Relaxed structures from a DFT study of interstitial H in amorphous In-Zn oxide (In:Zn = 1:3)

They can include metastable forms and reference structures, such as a clean host or a free molecule. Learned potentials proposed many of the starting structures, and made any amorphous part.

A periodic cell (HIn18O81Zn54, charge +1), relaxed in r2SCAN:
154
Lattice="12.3963 0 0 0 12.3963 0 0 0 12.3963" pbc="T T T"
O 3.919 9.854 0
Zn 5.511 2.04 0.116
O 2.539 4.567 0.118
In 10.122 6.796 0.121
O 1.784 7.267 0.22
O 11.109 8.709 0.187
O 10.425 2.112 0.255
Zn 7.272 4.466 0.337
O 1.573 1.504 0.361
Zn 5.217 11.287 0.494
O 9.115 5.023 0.579
Zn 7.213 8.784 0.736
Zn 0.66 5.694 1.001
Zn 3.327 8.211 0.983
Zn 8.683 2.18 1.131
O 1.223 10.223 1.134
Zn 12.249 2.04 1.205
O 4.703 6.726 1.21
O 4.657 0.689 1.336
O 5.708 3.763 1.324
Zn 12.193 11.508 1.376
O 8.732 8.039 1.557
O 6.568 10.365 1.611
In 3.842 4.769 1.661
Zn 2.759 0.93 1.828
O 12.088 3.882 1.8
In 8.444 11.146 1.939
O 11.414 6.595 2.025
Zn 10.56 8.907 2.061
O 7.927 0.696 2.166
O 10.468 10.88 2.299
In 10.228 4.644 2.354
O 12.116 0.637 2.646
O 1.99 5.452 2.645
Zn 5.962 0.643 2.748
O 8.608 3.352 2.767
O 3.407 8.483 2.931
Zn 2.001 9.952 2.949
O 6.847 6.035 3.031
O 2.271 2.341 3.223
Zn 0.985 3.877 3.271
In 5.264 7.452 3.257
O 2.322 11.897 3.272
In 6.549 4.011 3.43
In 8.368 7.335 3.635
O 4.404 4.199 3.664
Zn 8.436 1.705 3.839
Zn 10.803 12.098 3.83
O 10.101 8.546 3.92
O 0.869 8.567 4.002
O 6.513 2.022 4.057
O 9.864 5.686 4.12
In 2.262 6.952 4.089
H 4.239 5.131 4.165
In 11.588 7.042 4.197
O 5.579 11.82 4.229
In 1.022 0.988 4.291
O 6.693 8.552 4.276
Zn 3.704 11.674 4.643
Zn 3.496 2.856 4.684
O 4.153 6.346 4.728
O 8.554 11.076 4.681
O 9.921 1.107 4.842
O -0.001 2.965 4.789
Zn 6.684 10.399 4.767
O 0.718 5.943 5.213
O 11.841 11.01 5.298
O 3.976 1.151 5.501
Zn 8.56 5.068 5.534
Zn 5.891 0.907 5.592
In 10.074 9.874 5.567
O 2.913 10.186 5.569
O 6.634 4.38 5.675
Zn 10.771 2.572 5.814
O 8.301 6.93 5.808
In 0.925 9.523 5.95
Zn 8.71 0.116 6.11
Zn 0.84 4.119 6.12
O 11.514 8.083 6.233
O 1.182 0.684 6.33
Zn 5.143 5.435 6.346
O 2.696 3.524 6.396
O 9.297 3.668 6.537
O 5.892 10.009 6.669
In 6.998 8.186 6.822
O 7.264 1.094 6.872
Zn 9.843 7.331 6.944
In 3.917 8.987 6.897
Zn 7.416 3.036 6.967
O 5.082 7.299 7.032
Zn 0.387 6.69 7.174
O 1.997 7.985 7.164
O 8.919 9.115 7.154
Zn 12.208 11.994 7.152
In 2.927 1.393 7.255
O 10.056 11.743 7.338
O 11.124 2.3 7.772
O 0.062 4.796 7.815
O 1.013 10.481 7.946
Zn 10.501 4.236 8.091
Zn 2.78 4.271 8.251
O 4.641 4.851 8.261
Zn 5.655 11.024 8.346
O 4.203 0.046 8.378
O 9.871 6.142 8.389
Zn 9.119 10.499 8.523
Zn 10.338 0.788 8.672
Zn 0.319 2.299 8.8
O 7.153 3.632 8.844
O 7.026 7.218 8.806
O 2.253 2.376 8.945
Zn 5.079 6.668 8.906
O 4.062 9.744 8.939
Zn 2.637 11.175 8.936
Zn 1.443 8.617 8.966
O 0.023 7.312 9.116
O 12.173 0.207 9.196
O 7.338 10.457 9.358
In 8.227 5.646 9.649
Zn 10.621 7.755 9.551
O 10.51 9.761 9.71
Zn 12.236 10.716 9.699
Zn 5.424 3.905 9.803
Zn 0.196 5.504 9.839
O 2.045 4.934 9.907
O 9.685 3.992 10.037
O 9.008 0.635 10.072
Zn 7.587 8.602 10.081
In 8.23 2.528 10.192
Zn 4.256 0.688 10.27
O 4.154 7.125 10.524
O 1.226 9.617 10.615
O 2.473 12.203 10.63
O 0.16 2.66 10.742
O 9.085 7.386 10.748
Zn 4.517 9.078 10.71
Zn 7.495 11.743 10.844
O 4.413 2.597 10.893
O 6.567 5.213 11.022
Zn 0.661 0.652 11.072
In 2.247 3.048 11.141
Zn 2.641 6.167 11.254
O 5.751 12.328 11.287
Zn 11.013 3.716 11.518
O 6.314 8.489 11.527
Zn 10.313 10.143 11.606
O 11.764 5.552 11.658
Zn 10.1 0.44 11.751
Zn 5.593 6.664 11.853
Zn 2.273 10.805 11.942
O 11.709 11.754 11.865
O 7.416 2.49 12.071
O 8.845 11.252 12.198
Zn 0.601 8.708 12.266

A periodic cell (HIn18O81Zn54, charge +1), relaxed in HSE06:
154
Lattice="12.3963 0 0 0 12.3963 0 0 0 12.3963" pbc="T T T"
Zn 5.5 2.068 0.119
O 2.578 4.552 0.116
In 10.122 6.794 0.126
O 10.426 2.111 0.25
O 1.787 7.263 0.22
O 11.106 8.698 0.199
Zn 7.272 4.478 0.348
O 1.571 1.508 0.373
Zn 5.213 11.305 0.451
O 9.118 5.036 0.601
Zn 7.193 8.792 0.774
Zn 0.647 5.712 1.016
Zn 3.332 8.206 0.984
Zn 8.693 2.206 1.137
O 1.22 10.219 1.141
Zn 12.242 2.035 1.226
O 4.712 6.723 1.218
O 4.667 0.696 1.327
O 5.699 3.779 1.333
Zn 12.189 11.5 1.387
O 8.724 8.019 1.551
O 6.596 10.426 1.56
In 3.844 4.785 1.666
Zn 2.768 0.935 1.837
O 12.061 3.878 1.821
In 8.462 11.193 1.827
O 11.408 6.592 2.041
Zn 10.525 8.904 2.066
O 7.945 0.708 2.163
O 10.439 10.879 2.292
In 10.218 4.662 2.37
O 1.992 5.449 2.635
Zn 5.974 0.609 2.745
O 12.107 0.619 2.669
O 8.608 3.368 2.774
O 3.398 8.465 2.929
Zn 2.006 9.948 2.952
O 6.835 6.019 3.062
O 2.262 2.338 3.233
Zn 0.974 3.877 3.271
In 5.248 7.43 3.269
O 2.325 11.897 3.285
In 6.534 4.003 3.427
In 8.35 7.34 3.626
O 4.391 4.203 3.667
Zn 8.431 1.717 3.836
Zn 10.777 12.081 3.847
O 10.09 8.534 3.926
O 6.503 2.023 4.031
O 0.872 8.559 4.016
O 9.846 5.707 4.122
In 2.25 6.945 4.074
O 6.693 8.585 4.136
H 4.228 5.116 4.164
In 11.581 7.044 4.197
O 5.582 11.812 4.24
In 1.021 0.992 4.287
Zn 3.486 2.852 4.691
O 4.131 6.353 4.731
Zn 3.705 11.671 4.658
O 9.906 1.109 4.846
O 0.001 2.958 4.797
Zn 6.703 10.387 4.759
O 8.567 11.062 4.756
O 0.712 5.937 5.183
O 11.824 10.972 5.313
O 3.975 1.153 5.512
Zn 8.524 5.08 5.517
Zn 5.893 0.919 5.574
In 10.07 9.842 5.574
O 2.919 10.169 5.58
O 6.625 4.367 5.672
Zn 10.761 2.572 5.814
O 8.247 6.952 5.799
In 0.932 9.515 5.948
Zn 8.72 0.111 6.135
Zn 0.835 4.122 6.119
O 11.505 8.053 6.223
O 1.183 0.664 6.312
Zn 5.146 5.438 6.343
O 2.684 3.513 6.402
O 9.302 3.699 6.529
O 5.9 9.973 6.664
O 7.265 1.11 6.854
Zn 9.825 7.299 6.909
In 7.012 8.191 6.897
In 3.918 8.965 6.891
Zn 7.437 3.043 6.981
O 5.097 7.298 7.037
Zn 12.206 11.983 7.148
In 2.911 1.385 7.245
Zn 0.383 6.691 7.165
O 1.994 7.987 7.155
O 8.942 9.094 7.173
O 10.069 11.756 7.366
O 11.131 2.318 7.773
O 0.061 4.809 7.809
O 1.012 10.473 7.942
Zn 10.499 4.251 8.083
Zn 2.789 4.249 8.262
O 4.643 4.843 8.264
Zn 5.645 11.005 8.334
O 4.187 0.036 8.361
O 9.852 6.153 8.387
Zn 9.142 10.49 8.524
Zn 10.348 0.806 8.669
Zn 0.321 2.292 8.813
O 7.022 7.218 8.837
O 2.261 2.359 8.94
O 7.172 3.636 8.861
Zn 5.075 6.653 8.907
O 4.064 9.728 8.927
Zn 2.645 11.168 8.936
Zn 1.425 8.616 8.956
O 0.021 7.308 9.116
O 12.18 0.216 9.201
O 7.348 10.445 9.342
Zn 10.618 7.757 9.54
In 8.238 5.658 9.665
O 10.526 9.759 9.714
Zn 12.246 10.725 9.693
Zn 5.439 3.902 9.803
Zn 0.208 5.511 9.841
O 2.046 4.922 9.917
O 9.007 0.685 10.061
O 9.691 4.015 10.051
Zn 7.591 8.601 10.114
In 8.243 2.565 10.223
Zn 4.249 0.693 10.252
O 4.155 7.118 10.527
O 1.22 9.611 10.614
O 2.475 12.192 10.633
Zn 4.517 9.067 10.708
O 0.178 2.666 10.75
O 9.097 7.38 10.757
Zn 7.505 11.768 10.793
O 4.407 2.598 10.886
O 6.583 5.219 11.028
Zn 0.681 0.654 11.081
In 2.25 3.053 11.146
O 5.754 12.322 11.243
Zn 2.651 6.151 11.267
Zn 11.028 3.722 11.527
O 6.316 8.488 11.548
Zn 10.348 10.142 11.605
Zn 10.127 0.455 11.711
O 11.766 5.561 11.669
Zn 5.595 6.668 11.849
Zn 2.268 10.785 11.935
O 11.721 11.76 11.872
O 7.415 2.506 12.082
O 8.869 11.27 12.135
Zn 0.601 8.704 12.273
O 3.919 9.851 12.388

A periodic cell (HIn18O81Zn54, charge +1), relaxed in r2SCAN:
154
Lattice="12.3963 0 0 0 12.3963 0 0 0 12.3963" pbc="T T T"
Zn 5.588 1.762 0.138
In 10.1 6.815 0.134
O 1.751 7.236 0.097
O 11.108 8.73 0.171
O 10.429 2.125 0.317
O 1.605 1.55 0.411
Zn 7.333 4.442 0.475
Zn 5.209 11.194 0.524
O 9.164 5.008 0.599
Zn 7.287 8.819 0.686
Zn 3.295 8.222 0.81
Zn 0.551 5.813 0.99
Zn 8.658 2.153 1.131
O 1.191 10.27 1.078
O 4.758 6.847 1.199
Zn 12.262 2.071 1.251
O 4.673 0.573 1.43
O 5.783 3.706 1.435
Zn 12.168 11.552 1.376
O 8.767 8.036 1.527
O 6.566 10.314 1.654
O 12.158 3.921 1.845
In 4.021 4.846 1.764
Zn 2.806 1.003 1.881
O 11.412 6.646 2.004
In 8.438 11.144 1.959
Zn 10.607 8.919 2.066
O 7.898 0.687 2.182
O 2.092 5.499 2.329
O 10.466 10.895 2.326
In 10.264 4.592 2.35
O 12.151 0.66 2.674
O 3.356 8.655 2.685
O 8.619 3.339 2.765
Zn 5.953 0.605 2.856
Zn 1.991 10.059 2.887
O 6.778 6.092 3.068
In 5.289 7.733 3.103
O 2.339 2.484 3.254
O 2.338 11.97 3.312
Zn 1.034 4.062 3.351
In 6.557 4.015 3.461
In 8.38 7.314 3.592
In 2.281 7.02 3.79
Zn 8.449 1.7 3.85
O 4.467 4.496 3.887
O 10.119 8.528 3.917
O 0.855 8.585 3.938
Zn 10.863 12.112 3.862
O 6.53 2.014 4.107
O 9.888 5.679 4.07
In 11.618 7.013 4.183
O 6.795 8.619 4.17
In 1.085 1.103 4.3
O 5.568 11.814 4.367
Zn 3.592 3.011 4.712
O 8.531 11.12 4.709
Zn 3.679 11.674 4.718
O 0.827 5.724 4.766
O 4.084 7.159 4.781
Zn 6.696 10.387 4.842
O 9.948 1.119 4.851
O 0.05 2.96 4.851
O 11.805 10.951 5.318
O 3.967 1.237 5.5
Zn 8.629 5.059 5.481
Zn 5.117 5.614 5.532
In 10.016 9.868 5.528
O 6.711 4.441 5.626
O 2.927 10.133 5.584
Zn 5.877 0.956 5.666
Zn 10.827 2.561 5.847
O 8.36 6.923 5.778
In 0.938 9.485 5.914
Zn 8.714 0.166 6.124
Zn 0.918 4.17 6.13
O 11.597 7.915 6.201
O 1.199 0.649 6.331
O 2.771 3.597 6.505
O 9.366 3.686 6.518
In 3.939 8.603 6.574
O 5.861 9.754 6.629
O 7.289 1.167 6.904
Zn 7.472 3.106 6.927
Zn 9.893 7.294 6.934
In 7.032 8.028 6.88
O 5.153 6.926 7.045
O 1.974 7.893 7.136
Zn 12.184 11.979 7.125
O 8.957 9.074 7.151
In 2.93 1.378 7.266
Zn 0.38 6.701 7.284
O 10.037 11.775 7.352
O 11.141 2.321 7.825
O 0.058 4.851 7.756
O 0.961 10.428 7.896
Zn 10.506 4.239 8.107
Zn 5.549 10.822 8.25
O 4.204 12.345 8.334
Zn 2.837 4.173 8.363
O 9.896 6.148 8.423
Zn 9.104 10.499 8.488
Zn 10.31 0.808 8.701
O 7.173 3.807 8.746
H 5.553 4.154 8.673
Zn 0.334 2.236 8.843
O 3.967 9.589 8.795
Zn 2.626 11.101 8.825
Zn 5.138 6.535 8.916
O 7.042 7.202 8.864
Zn 1.548 8.6 8.946
O 2.26 2.31 8.986
O 4.705 4.58 8.986
O 12.141 0.178 9.187
O 0.052 7.34 9.206
O 7.303 10.444 9.29
Zn 10.621 7.762 9.571
Zn 12.219 10.669 9.618
In 8.228 5.611 9.666
O 10.471 9.763 9.713
Zn 0.181 5.518 9.882
O 1.989 4.872 9.956
O 8.942 0.691 10.076
In 8.055 2.559 10.111
O 9.635 3.941 10.053
Zn 7.636 8.624 10.07
Zn 4.254 0.548 10.241
O 4.218 7.127 10.495
O 2.422 12.169 10.545
Zn 4.517 9.094 10.583
O 1.212 9.621 10.57
O 0.168 2.635 10.792
O 9.076 7.368 10.759
Zn 7.488 11.707 10.797
Zn 4.999 4.139 10.941
Zn 0.642 0.617 11.062
O 4.338 2.312 11.07
In 2.259 2.982 11.234
O 6.614 5.255 11.215
Zn 2.695 6.164 11.195
O 5.765 12.277 11.343
Zn 10.96 3.687 11.515
O 6.337 8.611 11.491
Zn 10.333 10.196 11.61
Zn 10.041 0.494 11.744
O 11.744 5.521 11.684
Zn 5.662 6.806 11.871
Zn 2.248 10.816 11.888
O 11.658 11.815 11.884
O 7.388 2.475 12.059
O 3.422 4.56 12.174
Zn 0.586 8.726 12.202
O 8.819 11.254 12.2
O 3.903 9.859 12.263

A periodic cell (HIn18O81Zn54, charge +1), relaxed in HSE06:
154
Lattice="12.3963 0 0 0 12.3963 0 0 0 12.3963" pbc="T T T"
Zn 5.59 1.753 0.111
In 10.101 6.811 0.134
O 1.754 7.234 0.106
O 11.103 8.721 0.18
O 10.434 2.125 0.306
O 1.602 1.563 0.421
Zn 7.328 4.46 0.48
Zn 5.2 11.221 0.47
O 9.167 5.017 0.617
Zn 3.3 8.217 0.824
Zn 7.254 8.824 0.752
Zn 0.546 5.821 1.01
Zn 8.672 2.193 1.133
O 1.191 10.262 1.085
O 4.762 6.834 1.211
Zn 12.254 2.07 1.276
O 4.681 0.582 1.418
O 5.778 3.736 1.441
Zn 12.169 11.544 1.383
O 8.757 8.003 1.516
O 6.606 10.416 1.572
In 4.015 4.849 1.774
In 8.469 11.208 1.82
Zn 2.814 1.006 1.89
O 12.126 3.919 1.872
O 11.404 6.644 2.017
Zn 10.565 8.914 2.069
O 7.925 0.709 2.171
O 2.093 5.497 2.346
O 10.439 10.894 2.313
In 10.251 4.622 2.368
O 12.143 0.642 2.693
O 3.343 8.62 2.701
Zn 5.971 0.565 2.844
O 8.62 3.362 2.774
Zn 1.998 10.047 2.889
O 6.76 6.077 3.134
In 5.258 7.682 3.126
O 2.325 2.475 3.264
O 2.338 11.965 3.318
Zn 1.017 4.058 3.359
In 6.534 4 3.46
In 8.359 7.329 3.584
Zn 8.448 1.715 3.844
In 2.267 7.007 3.809
O 4.456 4.488 3.885
O 10.106 8.522 3.924
Zn 10.835 12.095 3.873
O 0.856 8.572 3.96
O 6.797 8.692 3.955
O 6.525 2.006 4.078
O 9.867 5.709 4.077
In 11.61 7.021 4.182
In 1.08 1.099 4.295
O 5.571 11.805 4.37
Zn 3.579 3.007 4.718
Zn 3.682 11.67 4.724
O 0.808 5.726 4.765
O 4.067 7.14 4.799
Zn 6.715 10.373 4.82
O 8.543 11.104 4.8
O 9.934 1.119 4.854
O 0.054 2.95 4.864
O 11.793 10.919 5.329
O 3.968 1.236 5.508
Zn 8.584 5.076 5.464
Zn 5.133 5.608 5.541
In 10.016 9.84 5.542
Zn 5.883 0.962 5.642
O 6.699 4.413 5.626
O 2.934 10.117 5.589
Zn 10.814 2.565 5.841
O 8.285 6.951 5.763
In 0.948 9.483 5.914
Zn 0.914 4.166 6.137
Zn 8.723 0.16 6.153
O 11.578 7.896 6.193
O 1.203 0.63 6.312
O 2.763 3.59 6.512
O 9.367 3.72 6.505
In 3.937 8.589 6.571
O 5.871 9.718 6.605
O 7.288 1.177 6.89
Zn 7.491 3.107 6.944
Zn 9.865 7.262 6.888
In 7.04 8.035 6.967
O 5.161 6.935 7.056
O 1.97 7.898 7.128
Zn 12.186 11.97 7.121
In 2.917 1.369 7.25
O 8.974 9.051 7.171
Zn 0.367 6.706 7.281
O 10.055 11.781 7.379
O 11.147 2.338 7.819
O 0.061 4.856 7.763
O 0.969 10.422 7.894
Zn 10.505 4.254 8.092
Zn 5.547 10.808 8.225
O 4.194 12.341 8.313
Zn 2.857 4.14 8.38
O 9.873 6.16 8.408
Zn 9.128 10.485 8.49
Zn 10.322 0.826 8.691
H 5.58 4.149 8.695
Zn 0.336 2.236 8.849
O 7.19 3.814 8.765
O 3.99 9.585 8.797
Zn 2.643 11.091 8.827
Zn 5.132 6.517 8.922
O 7.032 7.198 8.907
Zn 1.523 8.598 8.936
O 2.269 2.286 8.975
O 4.724 4.566 8.989
O 12.15 0.189 9.19
O 0.052 7.327 9.204
O 7.314 10.428 9.279
Zn 10.618 7.758 9.551
Zn 12.233 10.681 9.613
In 8.238 5.62 9.675
O 10.494 9.756 9.71
Zn 0.202 5.515 9.886
O 2.004 4.855 9.97
O 8.944 0.741 10.057
In 8.073 2.597 10.137
O 9.643 3.968 10.064
Zn 7.639 8.621 10.116
Zn 4.239 0.57 10.211
O 4.215 7.117 10.501
Zn 4.522 9.077 10.59
O 1.206 9.611 10.57
O 2.427 12.155 10.55
Zn 7.495 11.741 10.741
O 0.187 2.642 10.794
O 9.091 7.357 10.762
Zn 4.992 4.144 10.952
Zn 0.663 0.623 11.064
O 4.32 2.321 11.068
O 6.615 5.256 11.217
Zn 2.701 6.152 11.216
In 2.258 2.987 11.251
O 5.771 12.304 11.297
Zn 10.973 3.696 11.524
O 6.342 8.599 11.526
Zn 10.373 10.194 11.6
Zn 10.077 0.513 11.697
O 11.751 5.529 11.693
Zn 5.658 6.801 11.874
Zn 2.245 10.791 11.881
O 11.679 11.82 11.886
O 7.388 2.492 12.063
O 8.855 11.283 12.119
O 3.417 4.549 12.195
Zn 0.583 8.719 12.211
O 3.904 9.853 12.263

A periodic cell (HIn18O81Zn54, charge +1), relaxed in r2SCAN:
154
Lattice="12.3963 0 0 0 12.3963 0 0 0 12.3963" pbc="T T T"
Zn 5.517 1.959 0.179
O 2.673 4.524 0.172
In 10.127 6.798 0.152
O 1.739 7.239 0.158
O 11.11 8.72 0.212
O 10.405 2.099 0.269
O 1.579 1.462 0.382
Zn 7.278 4.443 0.438
Zn 5.182 11.27 0.447
O 9.114 5.02 0.607
Zn 7.222 8.799 0.742
Zn 3.28 8.225 0.835
Zn 0.639 5.706 0.993
O 1.202 10.269 1.077
Zn 12.243 2.018 1.208
Zn 8.671 2.165 1.152
O 4.677 6.747 1.2
O 4.663 0.633 1.385
O 5.695 3.734 1.402
Zn 12.172 11.535 1.378
O 8.741 8.012 1.519
O 6.547 10.396 1.547
O 12.1 3.863 1.793
In 3.869 4.791 1.827
Zn 2.78 0.956 1.857
In 8.42 11.159 1.896
O 11.419 6.566 2.025
Zn 10.54 8.951 2.068
O 7.906 0.696 2.193
O 10.437 10.919 2.302
In 10.239 4.619 2.365
O 1.971 5.495 2.611
O 12.126 0.644 2.675
O 3.331 8.62 2.715
Zn 5.948 0.59 2.816
O 8.592 3.355 2.778
Zn 1.978 10.039 2.889
In 5.24 7.687 3.089
O 2.333 2.423 3.24
O 6.735 6.071 3.165
Zn 0.993 3.913 3.269
O 2.337 11.947 3.302
In 6.513 4.002 3.451
In 8.351 7.327 3.595
Zn 8.423 1.712 3.863
O 4.446 4.473 3.899
In 2.239 7.052 3.949
O 10.089 8.547 3.907
O 6.786 8.701 3.945
Zn 10.807 12.102 3.864
O 0.831 8.631 3.957
O 6.5 2.016 4.084
O 9.853 5.689 4.111
In 11.582 7.051 4.176
In 1.06 1.052 4.291
O 5.59 11.809 4.334
Zn 3.57 2.986 4.712
Zn 3.703 11.673 4.691
O 0 2.986 4.781
O 4.098 7.167 4.818
Zn 6.725 10.376 4.827
O 8.569 11.086 4.762
O 9.92 1.129 4.858
O 0.748 5.961 5.138
O 11.82 10.996 5.311
O 3.969 1.217 5.496
Zn 8.559 5.078 5.517
Zn 5.16 5.66 5.52
Zn 5.879 0.943 5.645
In 10.066 9.842 5.588
O 2.944 10.162 5.592
O 6.655 4.405 5.71
Zn 10.781 2.583 5.83
O 8.288 6.959 5.777
In 0.948 9.53 5.927
Zn 8.71 0.137 6.136
Zn 0.862 4.16 6.073
O 11.518 8.055 6.208
O 1.176 0.685 6.325
O 2.694 3.546 6.461
O 9.318 3.703 6.556
In 3.962 8.65 6.594
O 5.895 9.785 6.618
O 7.28 1.142 6.897
Zn 9.872 7.279 6.915
Zn 7.457 3.072 7.009
In 7.051 8.067 6.995
Zn 0.406 6.689 7.143
O 5.185 6.989 7.06
O 1.995 7.939 7.13
Zn 12.197 11.984 7.13
O 8.957 9.061 7.211
In 2.923 1.376 7.257
O 10.041 11.737 7.356
O 11.134 2.311 7.792
O 0.114 4.811 7.799
H 5.114 4.375 7.863
O 0.991 10.455 7.909
Zn 10.546 4.247 8.101
Zn 2.593 4.211 8.296
Zn 5.57 10.845 8.265
O 4.213 12.365 8.334
O 9.869 6.128 8.395
Zn 9.106 10.493 8.532
O 4.559 4.652 8.606
Zn 10.33 0.786 8.665
Zn 0.319 2.225 8.837
O 4.03 9.586 8.821
Zn 2.67 11.087 8.84
O 7.112 3.644 8.909
Zn 5.083 6.59 8.925
O 7.026 7.168 8.928
Zn 1.513 8.588 8.934
O 2.25 2.307 8.981
O 0.033 7.322 9.099
O 12.155 0.18 9.182
O 7.301 10.403 9.33
Zn 10.63 7.762 9.533
Zn 12.24 10.675 9.635
In 8.267 5.617 9.716
O 10.5 9.756 9.717
Zn 0.2 5.554 9.875
O 2.005 4.881 9.979
O 8.991 0.617 10.059
O 9.693 3.966 10.051
Zn 7.628 8.595 10.146
Zn 4.245 0.629 10.234
In 8.234 2.506 10.21
Zn 5.499 3.819 10.155
O 4.169 7.058 10.526
O 2.457 12.163 10.546
Zn 4.521 9.036 10.616
O 1.215 9.59 10.575
O 0.16 2.61 10.78
O 9.119 7.373 10.763
Zn 7.468 11.707 10.804
O 4.38 2.492 10.995
Zn 0.667 0.6 11.059
O 6.602 5.2 11.123
In 2.243 3.004 11.226
Zn 2.695 6.084 11.31
O 5.754 12.344 11.283
Zn 11.027 3.692 11.53
O 6.305 8.486 11.538
Zn 10.338 10.154 11.608
Zn 10.079 0.438 11.739
O 11.749 5.535 11.672
Zn 5.607 6.67 11.881
Zn 2.254 10.802 11.881
O 11.687 11.766 11.871
O 7.393 2.49 12.088
Zn 0.587 8.716 12.234
O 8.829 11.239 12.166
O 3.911 9.852 12.272

A periodic cell (HIn18O81Zn54, charge +1), relaxed in HSE06:
154
Lattice="12.3963 0 0 0 12.3963 0 0 0 12.3963" pbc="T T T"
Zn 5.508 1.99 0.181
O 2.731 4.511 0.169
In 10.118 6.797 0.151
O 1.745 7.237 0.161
O 11.102 8.709 0.219
O 10.409 2.101 0.26
O 1.579 1.477 0.393
Zn 7.28 4.453 0.434
Zn 5.183 11.295 0.406
O 9.116 5.032 0.628
Zn 3.289 8.22 0.846
Zn 7.193 8.814 0.806
Zn 0.618 5.741 1.017
O 1.202 10.259 1.085
Zn 12.237 2.021 1.23
Zn 8.683 2.199 1.155
O 4.696 6.743 1.213
O 4.671 0.648 1.374
O 5.701 3.756 1.408
Zn 12.172 11.526 1.384
O 8.73 7.985 1.519
O 6.584 10.477 1.497
O 12.072 3.868 1.817
In 3.875 4.801 1.834
In 8.453 11.216 1.791
Zn 2.788 0.963 1.867
O 11.406 6.576 2.042
Zn 10.505 8.937 2.074
O 7.933 0.714 2.185
O 10.419 10.909 2.296
In 10.228 4.642 2.381
O 1.973 5.497 2.605
O 12.12 0.629 2.69
O 3.32 8.594 2.726
Zn 5.967 0.555 2.804
O 8.592 3.375 2.787
Zn 1.984 10.031 2.894
In 5.214 7.655 3.112
O 6.709 6.063 3.25
O 2.318 2.419 3.251
Zn 0.983 3.917 3.272
O 2.335 11.946 3.309
In 6.495 3.987 3.45
In 8.33 7.335 3.596
O 6.777 8.74 3.795
Zn 8.423 1.724 3.858
O 4.436 4.463 3.89
O 10.074 8.537 3.92
Zn 10.793 12.084 3.874
In 2.224 7.039 3.955
O 0.831 8.618 3.976
O 6.496 2.007 4.056
O 9.833 5.71 4.113
In 11.572 7.055 4.185
In 1.057 1.055 4.287
O 5.588 11.799 4.332
Zn 3.556 2.984 4.718
Zn 3.7 11.674 4.702
O 0.001 2.978 4.792
O 4.076 7.152 4.827
Zn 6.729 10.356 4.798
O 8.569 11.059 4.823
O 9.907 1.12 4.86
O 0.735 5.949 5.116
O 11.806 10.961 5.324
O 3.967 1.217 5.506
Zn 8.521 5.083 5.502
Zn 5.181 5.663 5.513
Zn 5.881 0.947 5.621
In 10.061 9.819 5.597
O 2.945 10.143 5.591
O 6.644 4.377 5.711
Zn 10.77 2.576 5.828
O 8.234 6.974 5.771
In 0.954 9.524 5.927
Zn 0.854 4.155 6.082
Zn 8.713 0.122 6.154
O 11.504 8.025 6.206
O 1.179 0.666 6.306
O 2.682 3.536 6.467
O 9.32 3.724 6.544
In 3.956 8.638 6.59
O 5.895 9.76 6.599
O 7.277 1.145 6.879
Zn 9.843 7.254 6.883
Zn 7.475 3.066 7.021
In 7.051 8.075 7.039
Zn 0.397 6.687 7.141
O 5.189 7 7.059
O 1.99 7.94 7.12
Zn 12.2 11.973 7.127
In 2.908 1.37 7.246
O 8.966 9.041 7.22
O 10.053 11.741 7.376
O 11.138 2.324 7.792
O 0.111 4.817 7.801
H 5.126 4.37 7.86
O 0.996 10.447 7.908
Zn 10.541 4.257 8.089
Zn 5.564 10.833 8.246
Zn 2.609 4.187 8.311
O 4.197 12.361 8.317
O 9.85 6.136 8.388
Zn 9.125 10.477 8.53
O 4.572 4.646 8.598
Zn 10.34 0.796 8.658
Zn 0.319 2.225 8.848
O 4.042 9.581 8.825
Zn 2.68 11.082 8.846
O 7.13 3.645 8.921
Zn 5.08 6.58 8.921
O 7.02 7.169 8.947
Zn 1.492 8.587 8.925
O 2.256 2.29 8.973
O 0.031 7.314 9.103
O 12.163 0.188 9.185
O 7.312 10.389 9.316
Zn 10.624 7.761 9.517
Zn 12.251 10.684 9.633
In 8.272 5.627 9.719
O 10.518 9.752 9.715
Zn 0.216 5.558 9.885
O 8.993 0.665 10.047
O 2.012 4.872 9.991
O 9.698 3.99 10.064
Zn 4.24 0.639 10.215
In 8.25 2.541 10.234
Zn 5.51 3.819 10.15
Zn 7.622 8.591 10.175
O 4.175 7.053 10.53
Zn 4.527 9.027 10.625
O 1.21 9.584 10.577
O 2.462 12.153 10.556
O 0.18 2.621 10.787
O 9.126 7.364 10.764
Zn 7.478 11.732 10.754
O 4.378 2.497 10.986
Zn 0.689 0.61 11.067
O 6.613 5.205 11.12
In 2.249 3.011 11.24
O 5.76 12.344 11.24
Zn 2.708 6.072 11.326
Zn 11.041 3.702 11.539
O 6.315 8.486 11.573
Zn 10.37 10.152 11.602
Zn 10.111 0.455 11.698
O 11.752 5.547 11.687
Zn 5.612 6.675 11.878
Zn 2.253 10.777 11.876
O 11.705 11.772 11.873
O 7.396 2.505 12.092
O 8.859 11.26 12.104
Zn 0.584 8.711 12.242
O 3.915 9.849 12.276
